Relaxed crystal structures

ScTe2 (P-3m1), relaxed in rev-vdW-DF2:
{"group": "P-3m1", "cell": {"a": 3.945, "c": 6.567}, "sites": [["Sc", "1a", 0, 0, 0], ["Te", "2d", "1/3", "2/3", 0.2708]]}

ScTe2 (P-3m1), relaxed in LDA:
{"group": "P-3m1", "cell": {"a": 3.833, "c": 6.436}, "sites": [["Sc", "1a", 0, 0, 0], ["Te", "2d", "1/3", "2/3", 0.2768]]}

AlTe2 (P-3m1), relaxed in rev-vdW-DF2:
{"group": "P-3m1", "cell": {"a": 3.734, "c": 7.061}, "sites": [["Al", "1a", 0, 0, 0], ["Te", "2d", "1/3", "2/3", 0.2499]]}

MgTe2 (P-3m1), relaxed in rev-vdW-DF2:
{"group": "P-3m1", "cell": {"a": 3.575, "c": 7.76}, "sites": [["Mg", "1a", 0, 0, 0], ["Te", "2d", "1/3", "2/3", 0.2682]]}

InTe2 (P-3m1), relaxed in rev-vdW-DF2:
{"group": "P-3m1", "cell": {"a": 4.369, "c": 5.535}, "sites": [["In", "1a", 0, 0, 0], ["Te", "2d", "1/3", "2/3", 0.299]]}

LuTe2 (P-3m1), relaxed in rev-vdW-DF2:
{"group": "P-3m1", "cell": {"a": 4.097, "c": 6.647}, "sites": [["Lu", "1a", 0, 0, 0], ["Te", "2d", "1/3", "2/3", 0.2743]]}

ScTe2 (C2/m), relaxed in rev-vdW-DF2:
{"group": "C2/m", "cell": {"a": 6.891, "b": 4.537, "c": 12.245, "beta": 100.4}, "sites": [["Sc", "4i", 0.1299, 0, 0.2539], ["Te", "4i", 0.2726, 0, 0.8677], ["Te", "4i", 0.4608, 0, 0.6111]]}
